Relaxed surfaces of VZr2Si2 (P4/mbm)

Miller indices refer to the conventional cell with roughly a = 6.7 Å, c = 3.8 Å. A slab's termination, or an adsorbate's site, needn't be the most stable one. Unless it was free, the lattice is the bulk crystal's, which may come from another functional.

A (201) slab (40 Si, 20 V and 40 Zr atoms), relaxed in r2SCAN:
100
Lattice="12.1654 0 0 -4.7896 11.179 0 0 0 26.359" pbc="T T F"
Si 9.314 0.785 7.469
Si 4.261 2.325 7.458
Si 0.836 6.375 7.469
Si 7.949 7.914 7.458
Zr 6.682 1 7.89
Zr 2.995 4.642 7.894
Zr -1.796 6.59 7.89
Zr 6.683 10.231 7.894
V -0.085 4.143 8.382
V 5.931 4.059 8.387
V -2.547 9.648 8.387
V 3.603 9.732 8.382
Si 4.175 0.22 8.614
Zr 1.734 1.499 8.577
Si 11.226 1.67 8.621
Zr 9.075 3.424 8.577
Si 7.862 5.81 8.614
Zr 5.422 7.088 8.577
Si 2.749 7.26 8.621
Zr 0.598 9.013 8.577
Si 6.981 2.379 10.066
Si 1.861 3.831 10.078
Si -1.497 7.969 10.066
Si 5.549 9.421 10.078
Zr 9.151 0.624 10.308
Zr 4.312 2.527 10.292
Zr 0.673 6.214 10.308
Zr 8 8.117 10.292
V -2.367 5.567 10.593
V 3.718 5.588 10.604
V -4.759 11.177 10.604
V 1.321 11.156 10.593
Zr -0.631 3.007 11.031
Zr 6.755 5 11.022
Zr 3.057 8.597 11.031
Zr -1.722 10.59 11.022
Si 1.842 1.763 11.308
Si 8.88 3.207 11.307
Si 5.53 7.352 11.308
Si 0.403 8.797 11.307
Si 4.596 3.976 12.531
Si -0.549 5.394 12.541
Si -3.882 9.566 12.531
Si 3.139 10.983 12.541
Zr 6.753 2.19 12.821
Zr 1.932 4.113 12.811
Zr -1.724 7.779 12.821
Zr 5.62 9.702 12.811
V 3.688 1.58 13.179
V 9.771 1.58 13.179
V 1.293 7.17 13.179
V 7.376 7.17 13.179
Zr 0.623 0.97 13.538
Zr 9.132 4.637 13.548
Zr 4.311 6.56 13.538
Zr 0.654 10.226 13.548
Si -0.553 3.356 13.818
Si 6.468 4.774 13.828
Si 3.135 8.945 13.818
Si -2.009 10.363 13.828
Si 5.533 1.397 15.051
Si 2.184 5.542 15.052
Si -2.944 6.987 15.051
Si 5.872 11.132 15.052
Zr 8.007 0.153 15.328
Zr 4.309 3.749 15.337
Zr -0.471 5.743 15.328
Zr 7.996 9.339 15.337
V 1.266 3.183 15.766
V 7.345 3.162 15.755
V -1.132 8.751 15.755
V 4.954 8.772 15.766
Zr 3.063 0.633 16.067
Zr 10.39 2.536 16.051
Zr 6.751 6.222 16.067
Zr 1.913 8.126 16.051
Si 0.395 0.781 16.293
Si 9.203 4.918 16.281
Si 4.083 6.371 16.293
Si 0.726 10.508 16.281
Si 8.315 1.49 17.738
Si 3.201 2.94 17.745
Si -0.163 7.08 17.738
Si 6.889 8.53 17.745
Zr 5.641 1.661 17.782
Zr 1.988 5.326 17.782
Zr -2.836 7.251 17.782
Zr 5.676 10.916 17.782
V -1.017 4.607 17.977
V 5.133 4.691 17.972
V 2.671 10.197 17.977
V -3.344 10.28 17.972
Zr 0.694 2.16 18.469
Zr 8.069 4.108 18.465
Zr 4.382 7.749 18.469
Zr -0.409 9.698 18.465
Si 3.115 0.835 18.901
Si 10.228 2.375 18.89
Si 6.803 6.425 18.901
Si 1.75 7.964 18.89

A (211) slab (40 Si, 20 V and 40 Zr atoms), relaxed in r2SCAN:
100
Lattice="7.7078 0 0 0.1426 18.847 0 0 0 26.7816" pbc="T T F"
V 7.461 0.275 7.888
Si 3.741 2.115 8.326
Si 6.502 4.453 8.286
Si 7.638 11.523 8.349
Si 2.695 13.872 8.292
Zr 5.911 7.1 8.427
Zr 2.109 16.535 8.428
Zr 0.958 2.87 8.697
Zr 4.825 12.238 8.724
Si 2.196 0.35 8.813
Si 3.148 7.268 8.835
Zr 1.062 9.069 8.806
Si 7.045 16.707 8.759
Zr 4.94 18.47 8.795
V 0.865 6.005 8.92
Si 6.157 9.741 8.899
V 4.78 15.38 8.9
Zr 3.888 4.622 9.178
Zr 7.774 14.057 9.15
V 5.891 2.288 9.757
V 1.986 11.843 9.902
Zr 4.018 9.436 10.521
Zr 0.114 0.017 10.602
Si 1.781 4.396 10.803
Si 4.647 6.741 10.762
Si 5.684 13.805 10.787
Si 0.849 16.158 10.757
Zr 6.75 5.077 10.987
V 6.87 8.182 10.967
Zr 2.965 14.498 10.988
V 3.059 17.603 10.968
Zr 2.969 1.903 11.072
Zr 6.887 11.324 11.085
Si 5.087 0.28 11.302
Si 0.275 2.595 11.345
Si 1.311 9.718 11.312
Si 4.179 12 11.347
Zr 5.887 16.406 11.434
Zr 1.976 6.989 11.451
V 0.143 14.086 12.212
V 3.915 4.677 12.25
Zr 5.866 2.37 12.98
Zr 2.096 11.794 13.007
Si 7.585 6.732 13.083
Si 2.81 9.086 13.103
Si 3.799 16.156 13.082
Si 6.714 18.494 13.108
Zr 4.906 7.445 13.314
Zr 1.112 16.855 13.322
V 1.015 1.12 13.393
V 4.951 10.545 13.387
Zr 1.06 4.22 13.467
Zr 4.996 13.657 13.459
Si 3.156 2.579 13.678
Si 6.089 4.933 13.698
Si 7.103 12.018 13.673
Si 2.31 14.356 13.699
Zr 0.1 9.295 13.801
Zr 4.012 18.718 13.773
V 2.052 6.989 14.531
V 5.966 16.427 14.569
Zr 3.991 4.676 15.33
Zr 0.221 14.107 15.347
Si 5.692 9.071 15.436
Si 1.93 18.512 15.434
Si 4.655 1.948 15.468
Si 0.879 11.385 15.48
Zr 6.787 0.342 15.696
Zr 2.998 9.762 15.709
V 6.804 3.483 15.814
Zr 6.924 6.588 15.794
V 3.049 12.909 15.813
Zr 3.144 16.015 15.792
Si 1.319 4.925 16.018
Si 4.185 7.269 15.978
Si 5.259 14.355 16.024
Si 0.425 16.707 15.994
Zr 5.852 11.648 16.179
Zr 1.948 2.229 16.26
V 4.122 18.669 16.879
V 0.076 9.377 17.024
Zr 2.079 7.043 17.603
Zr 6.042 16.455 17.631
Si 7.517 1.924 17.882
Si 2.818 4.397 17.946
V 5.102 5.66 17.861
V 1.329 15.132 17.881
Zr 4.904 2.596 17.975
Si 3.77 11.315 17.968
Zr 1.168 12.042 17.986
Si 6.771 13.805 18.022
Zr 5.009 8.795 18.084
Zr 1.284 18.274 18.057
Si 6.035 0.142 18.432
Zr 0.055 4.565 18.354
Zr 3.999 13.977 18.353
Si 7.172 7.212 18.495
Si 2.225 9.55 18.455
Si 3.413 16.641 18.489
V 6.212 11.391 18.893

A (100) slab (32 Si, 16 V and 32 Zr atoms), relaxed in r2SCAN:
80
Lattice="7.6333 0 0 0 13.393 0 0 0 28.393" pbc="T T F"
V 0 0.032 7.688
V 3.817 0.032 7.688
Si 0 10.852 8.308
Si 3.817 10.852 8.308
Si 0 4.019 8.395
Si 3.817 4.019 8.395
Zr 1.908 2.201 8.68
Zr 5.725 2.201 8.68
Zr 1.908 9.079 8.777
Zr 5.725 9.079 8.777
Zr 1.908 5.459 9.62
Zr 5.725 5.459 9.62
Zr 1.908 12.235 9.646
Zr 5.725 12.235 9.646
Si 0 7.581 9.954
Si 3.817 7.581 9.954
Si 0 0.92 10.062
Si 3.817 0.92 10.062
V 0 3.342 10.9
V 3.817 3.342 10.9
V 0 10.046 10.865
V 3.817 10.046 10.865
Si 0 5.829 11.637
Si 3.817 5.829 11.637
Si 0 12.544 11.709
Si 3.817 12.544 11.709
Zr 1.908 7.845 12.016
Zr 5.725 7.845 12.016
Zr 1.908 1.16 12.057
Zr 5.725 1.16 12.057
Zr 1.908 4.522 13.017
Zr 5.725 4.522 13.017
Zr 1.908 11.209 13.031
Zr 5.725 11.209 13.031
Si 0 9.18 13.345
Si 3.817 9.18 13.345
Si 0 2.487 13.362
Si 3.817 2.487 13.362
V 0 6.698 14.163
V 3.817 6.698 14.163
V 0 13.385 14.23
V 3.817 13.385 14.23
Si 0 4.203 15.031
Si 3.817 4.203 15.031
Si 0 10.903 15.048
Si 3.817 10.903 15.048
Zr 1.908 2.168 15.376
Zr 5.725 2.168 15.376
Zr 1.908 8.874 15.362
Zr 5.725 8.874 15.362
Zr 1.908 5.529 16.335
Zr 5.725 5.529 16.335
Zr 1.908 12.238 16.377
Zr 5.725 12.238 16.377
Si 0 7.539 16.684
Si 3.817 7.539 16.684
Si 0 0.861 16.756
Si 3.817 0.861 16.756
V 0 3.347 17.492
V 3.817 3.347 17.492
V 0 10.037 17.528
V 3.817 10.037 17.528
Si 0 5.77 18.331
Si 3.817 5.77 18.331
Si 0 12.502 18.439
Si 3.817 12.502 18.439
Zr 1.908 7.848 18.747
Zr 5.725 7.848 18.747
Zr 1.908 1.231 18.772
Zr 5.725 1.231 18.772
Zr 1.908 11.003 19.616
Zr 5.725 11.003 19.616
Zr 1.908 4.489 19.713
Zr 5.725 4.489 19.713
Si 0 2.671 19.998
Si 3.817 2.671 19.998
Si 0 9.231 20.085
Si 3.817 9.231 20.085
V 0 6.658 20.705
V 3.817 6.658 20.705

A (310) slab (40 Si, 20 V and 40 Zr atoms), relaxed in r2SCAN:
100
Lattice="7.6333 0 0 0 21.1731 0 0 0 24.5065" pbc="T T F"
Si 0 1.958 7.623
Si 3.817 1.958 7.623
Zr 1.908 16.786 7.707
Zr 5.725 16.786 7.707
Zr 1.908 12.984 7.845
Zr 5.725 12.984 7.845
Si 0 5.812 7.928
Si 3.817 5.812 7.928
Si 0 11.114 7.943
Si 3.817 11.114 7.943
V 0 8.464 8.166
V 3.817 8.464 8.166
V 0 18.994 8.155
V 3.817 18.994 8.155
Zr 1.908 3.754 8.25
Zr 5.725 3.754 8.25
Zr 1.908 0.27 8.364
Zr 5.725 0.27 8.364
Si 0 14.84 8.424
Si 3.817 14.84 8.424
Si 0 16.937 9.642
Si 3.817 16.937 9.642
Zr 1.908 10.228 9.677
Zr 5.725 10.228 9.677
Zr 1.908 6.749 9.775
Zr 5.725 6.749 9.775
Si 0 4.735 10.076
Si 3.817 4.735 10.076
V 0 12.723 10.086
V 3.817 12.723 10.086
Si 0 20.68 10.12
Si 3.817 20.68 10.12
V 0 2.109 10.192
V 3.817 2.109 10.192
Zr 1.908 15.149 10.519
Zr 5.725 15.149 10.519
Zr 1.908 18.613 10.49
Zr 5.725 18.613 10.49
Si 0 8.422 10.715
Si 3.817 8.422 10.715
Si 0 10.605 11.707
Si 3.817 10.605 11.707
Zr 1.908 3.897 11.801
Zr 5.725 3.897 11.801
Zr 1.908 0.423 11.944
Zr 5.725 0.423 11.944
Si 0 14.309 12.208
Si 3.817 14.309 12.208
V 0 6.353 12.253
V 3.817 6.353 12.253
V 0 16.939 12.253
V 3.817 16.939 12.253
Si 0 19.57 12.298
Si 3.817 19.57 12.298
Zr 1.908 12.283 12.563
Zr 5.725 12.283 12.563
Zr 1.908 8.809 12.705
Zr 5.725 8.809 12.705
Si 0 2.1 12.8
Si 3.817 2.1 12.8
Si 0 4.284 13.791
Si 3.817 4.284 13.791
Zr 1.908 15.265 14.016
Zr 5.725 15.265 14.016
Zr 1.908 18.73 13.987
Zr 5.725 18.73 13.987
V 0 10.596 14.315
V 3.817 10.596 14.315
Si 0 7.971 14.43
Si 3.817 7.971 14.43
Si 0 13.198 14.387
Si 3.817 13.198 14.387
V 0 21.156 14.42
V 3.817 21.156 14.42
Zr 1.908 5.956 14.731
Zr 5.725 5.956 14.731
Zr 1.908 2.477 14.83
Zr 5.725 2.477 14.83
Si 0 16.942 14.865
Si 3.817 16.942 14.865
Zr 1.908 12.435 16.143
Zr 5.725 12.435 16.143
Si 0 19.038 16.082
Si 3.817 19.038 16.082
V 0 4.242 16.34
V 3.817 4.242 16.34
Zr 1.908 8.951 16.256
Zr 5.725 8.951 16.256
V 0 14.884 16.351
V 3.817 14.884 16.351
Si 0 1.591 16.564
Si 3.817 1.591 16.564
Si 0 6.894 16.578
Si 3.817 6.894 16.578
Zr 1.908 20.895 16.662
Zr 5.725 20.895 16.662
Zr 1.908 17.092 16.799
Zr 5.725 17.092 16.799
Si 0 10.748 16.883
Si 3.817 10.748 16.883

A (111) slab (32 Si, 16 V and 32 Zr atoms), relaxed in r2SCAN:
80
Lattice="9.468 0 0 0 12.1654 0 0 0 26.8873" pbc="T T F"
Si 1.213 5.542 7.572
Si 3.521 5.542 7.572
Zr 7.101 2.095 8.13
Zr 2.367 8.028 8.065
Si 7.101 4.722 8.189
Si 2.367 10.784 8.153
Zr 5.413 6.717 8.993
Zr 8.789 6.717 8.993
Zr 0.698 0.606 9.069
Zr 4.036 0.606 9.069
V 4.79 3.794 9.099
V 9.412 3.794 9.099
V 0.084 9.882 9.176
V 4.65 9.882 9.176
Si 2.367 2.788 9.519
Si 7.101 8.92 9.487
Zr 7.101 11.629 10.019
Zr 2.367 5.464 10.105
Si 5.89 1.865 10.508
Si 8.312 1.865 10.508
Si 1.165 7.908 10.515
Si 3.569 7.908 10.515
Zr 7.101 4.357 10.923
Zr 2.367 10.427 10.934
Si 2.367 0.942 11.215
Si 7.101 7.039 11.189
Zr 5.454 9.152 11.937
Zr 8.748 9.152 11.937
V 0.005 12.152 11.916
V 4.729 12.152 11.916
Zr 0.729 3.045 11.965
Zr 4.005 3.045 11.965
V 0 6.092 11.957
V 4.734 6.092 11.957
Si 2.367 5.176 12.727
Si 7.101 11.288 12.659
Zr 7.101 1.775 13.004
Zr 2.367 7.839 13.021
Si 5.89 4.244 13.439
Si 8.312 4.244 13.439
Si 1.156 10.316 13.448
Si 3.578 10.316 13.449
Zr 2.367 0.62 13.883
Zr 7.101 6.721 13.866
Si 2.367 3.272 14.228
Si 7.101 9.384 14.16
Zr 0.72 5.408 14.95
Zr 4.015 5.408 14.95
V 0 8.469 14.93
V 4.734 8.469 14.93
Zr 5.463 11.515 14.922
Zr 8.739 11.515 14.922
V 4.739 2.408 14.971
V 9.463 2.408 14.972
Si 7.101 1.453 15.672
Si 2.367 7.522 15.698
Zr 7.101 4.133 15.953
Zr 2.367 10.203 15.965
Si 1.156 0.53 16.379
Si 3.578 0.53 16.379
Si 5.899 6.652 16.372
Si 8.303 6.652 16.373
Zr 7.101 9.096 16.783
Zr 2.367 2.931 16.868
Si 2.367 5.64 17.4
Si 7.101 11.772 17.369
V 4.818 4.678 17.711
V 9.384 4.678 17.711
Zr 5.432 1.789 17.818
Zr 8.77 1.789 17.818
V 0.056 10.766 17.788
V 4.678 10.766 17.788
Zr 0.679 7.843 17.895
Zr 4.055 7.843 17.895
Si 7.101 3.776 18.735
Si 2.367 9.838 18.698
Zr 2.367 0.3 18.757
Zr 7.101 6.532 18.822
Si 5.947 9.018 19.315
Si 8.255 9.018 19.315

A (221) slab (48 Si, 24 V and 48 Zr atoms), relaxed in r2SCAN:
120
Lattice="9.468 0 0 0 17.9666 0 0 0 27.0736" pbc="T T F"
Si 7.24 3.055 7.425
Si 2.506 12.038 7.425
Zr 8.691 5.281 7.772
Zr 3.957 14.264 7.772
Zr 7.162 0.529 8.219
Zr 2.428 9.512 8.219
Si 1.227 6.958 8.413
Si 5.961 15.941 8.413
Si 3.645 6.943 8.497
Si 8.379 15.927 8.497
V 4.869 2.599 8.624
V 0.135 11.582 8.624
V 9.422 2.684 8.712
V 4.688 11.667 8.712
Zr 2.377 4.556 8.956
Zr 7.111 13.539 8.956
Si 2.394 1.829 9.286
Si 7.128 10.813 9.286
Si 7.03 6.425 9.443
Si 2.296 15.408 9.443
Zr 8.789 8.527 9.559
Zr 5.409 8.626 9.581
Zr 4.055 17.51 9.559
Zr 0.675 17.609 9.581
Zr 7.06 3.756 10.127
Zr 2.326 12.74 10.127
Si 5.892 1.223 10.549
V 9.462 5.705 10.479
V 4.713 5.776 10.54
Si 1.158 10.206 10.549
V 4.728 14.688 10.479
V 9.447 14.759 10.54
Si 8.295 1.251 10.583
Si 3.561 10.234 10.583
Zr 2.357 7.734 10.902
Zr 7.091 16.717 10.902
Si 2.387 0.627 11.511
Zr 0.73 2.871 11.532
Zr 4.027 2.885 11.5
Si 2.362 5.134 11.511
Si 7.121 9.61 11.511
Zr 5.464 11.854 11.532
Zr 8.76 11.869 11.5
Si 7.096 14.118 11.511
Zr 7.102 6.986 12.119
Zr 2.368 15.969 12.119
Si 8.296 4.491 12.533
V -0.001 8.965 12.503
V 4.741 8.98 12.522
Si 3.562 13.474 12.533
V 4.733 17.949 12.503
V 0.007 17.963 12.522
Si 5.886 4.498 12.556
Si 1.152 13.482 12.556
Zr 7.084 2.01 12.95
Zr 2.35 10.994 12.95
Zr 0.711 6.101 13.538
Zr 4.023 6.125 13.536
Si 2.355 8.376 13.508
Zr 5.445 15.085 13.538
Zr 8.757 15.108 13.536
Si 7.089 17.359 13.508
Si 2.379 3.851 13.565
Si 7.113 12.834 13.565
Zr 2.384 1.233 14.123
Zr 7.118 10.216 14.123
Si 5.906 7.735 14.541
Si 8.316 7.728 14.518
Si 1.172 16.719 14.541
Si 3.582 16.711 14.518
V 9.461 3.247 14.551
V 4.735 3.261 14.57
V 0.001 12.244 14.57
V 4.727 12.23 14.551
Zr 7.1 5.24 14.955
Zr 2.366 14.224 14.955
Zr 8.738 0.372 15.542
Zr 4.004 9.356 15.542
Zr 5.441 0.358 15.574
Si 7.081 2.616 15.562
Si 2.372 7.092 15.563
Zr 0.707 9.341 15.574
Si 2.347 11.599 15.562
Si 7.106 16.075 15.563
Zr 2.377 4.492 16.171
Zr 7.111 13.476 16.171
Si 1.173 1.992 16.491
Si 3.576 2.02 16.525
V 0.021 6.45 16.534
Si 5.907 10.976 16.491
Si 8.31 11.004 16.525
V 4.755 15.434 16.534
V 4.74 6.521 16.595
V 0.006 15.505 16.595
Zr 7.142 8.47 16.946
Zr 2.408 17.453 16.946
Zr 8.793 3.6 17.492
Zr 5.413 3.699 17.515
Zr 4.059 12.584 17.492
Zr 0.679 12.683 17.515
Si 7.172 5.802 17.631
Si 2.438 14.785 17.631
Si 7.074 1.414 17.788
Si 2.34 10.397 17.788
Zr 2.357 7.671 18.118
Zr 7.091 16.654 18.118
V 0.046 0.559 18.361
V 4.78 9.542 18.361
V 4.599 0.645 18.45
V 9.333 9.628 18.45
Si 1.089 5.283 18.577
Si 5.823 14.266 18.577
Si 3.507 5.268 18.661
Si 8.241 14.251 18.661
Zr 2.306 2.714 18.854
Zr 7.04 11.698 18.854
Zr 5.511 6.946 19.301
Zr 0.777 15.929 19.301
Si 2.228 0.188 19.649
Si 6.962 9.172 19.649

A (301) slab (48 Si, 24 V and 48 Zr atoms), relaxed in r2SCAN:
120
Lattice="13.2644 0 0 0.0033 13.393 0 0 0 26.5609" pbc="T T F"
Zr 2.252 4.411 7.749
Si 4.505 5.788 7.689
Zr 2.205 11.216 7.699
Si 4.535 12.488 7.692
V 13.253 13.387 7.737
Si 0.372 2.574 8.08
Si 0.426 9.34 8.179
Zr 2.635 1.146 8.472
Zr 2.655 7.901 8.464
Si 9.508 4.269 8.637
Zr 7.134 5.523 8.627
Si 9.504 10.96 8.633
Zr 7.154 12.232 8.639
V 4.776 3.421 8.688
V 4.771 10.114 8.683
Si 5.386 0.886 9.042
Si 5.375 7.585 9.034
Zr 7.691 2.205 9.437
Zr 7.686 8.907 9.432
Zr 12.181 11.183 9.449
Zr 12.184 4.43 9.455
V 9.756 6.655 9.61
V 9.839 13.354 9.582
Si 1.236 5.829 9.666
Si 1.248 12.503 9.735
Si 10.355 9.205 10.036
Si 10.351 2.506 10.056
Zr 12.718 1.185 10.301
Zr 12.723 7.899 10.281
V 1.745 3.348 10.366
V 1.778 10.061 10.373
Zr 3.928 5.57 10.484
Zr 3.934 12.261 10.477
Si 6.23 4.218 10.674
Si 6.234 10.92 10.678
Si 2.116 0.862 11.141
Si 2.11 7.571 11.107
V 6.696 0.018 11.325
Zr 4.45 2.167 11.304
V 6.704 6.714 11.297
Zr 4.451 8.86 11.312
Zr 8.907 4.498 11.42
Zr 8.906 11.204 11.421
Si 11.253 5.812 11.565
Si 11.254 12.504 11.596
Si 7.103 2.49 12.111
Si 7.109 9.196 12.102
Zr 9.432 7.889 12.248
Zr 9.429 1.186 12.257
V 11.68 3.343 12.269
V 11.678 10.032 12.279
Zr 0.651 5.538 12.357
Zr 0.647 12.237 12.388
Si 2.953 4.203 12.555
Si 2.957 10.905 12.557
Si 12.093 0.845 13.047
Si 12.097 7.546 13.021
Zr 1.138 2.196 13.221
Zr 1.141 8.889 13.212
V 3.392 0.006 13.295
Zr 5.625 4.506 13.339
V 3.371 6.696 13.266
Zr 5.625 11.206 13.349
Si 7.933 5.857 13.514
Si 7.933 12.549 13.54
Si 3.81 2.499 14.006
Si 3.809 9.19 14.003
Zr 6.111 1.164 14.204
Zr 6.118 7.858 14.173
V 8.347 3.359 14.292
Zr 10.597 5.516 14.304
V 8.352 10.062 14.281
Zr 10.598 12.206 14.313
Si 12.924 4.211 14.45
Si 12.921 10.899 14.458
Si 8.773 0.89 14.996
Si 8.776 7.591 14.964
Zr 11.12 2.204 15.141
Zr 11.124 8.891 15.14
V 0.067 6.684 15.236
Zr 2.314 11.234 15.249
Zr 2.312 4.535 15.256
V 0.061 13.381 15.263
Si 4.647 5.839 15.419
Si 4.656 12.524 15.453
Si 0.532 2.484 15.887
Si 0.531 9.175 15.883
Zr 2.834 1.132 16.077
Zr 2.831 7.833 16.083
V 5.017 3.354 16.195
V 4.988 10.034 16.188
Zr 7.308 5.517 16.26
Zr 7.307 12.196 16.28
Si 9.675 4.196 16.505
Si 9.676 10.889 16.525
Si 5.518 7.592 16.825
Si 5.527 0.873 16.895
V 10.271 0.047 16.951
V 10.191 6.741 16.978
Zr 7.843 2.271 17.106
Zr 12.336 4.497 17.123
Zr 7.849 8.912 17.112
Zr 12.344 11.188 17.129
Si 1.376 5.816 17.518
Si 1.391 12.51 17.527
Zr 12.893 1.179 17.934
Si 10.518 2.433 17.924
V 1.987 3.281 17.873
Zr 12.876 7.863 17.922
Si 10.526 9.135 17.928
V 1.995 9.981 17.878
Zr 4.128 5.556 18.088
Zr 4.111 12.194 18.097
Si 6.34 10.755 18.382
Si 6.39 4.128 18.481
Zr 4.51 2.291 18.812
V 6.778 6.708 18.824
Si 2.257 0.914 18.872
Si 2.231 7.606 18.868
Zr 4.561 8.879 18.862
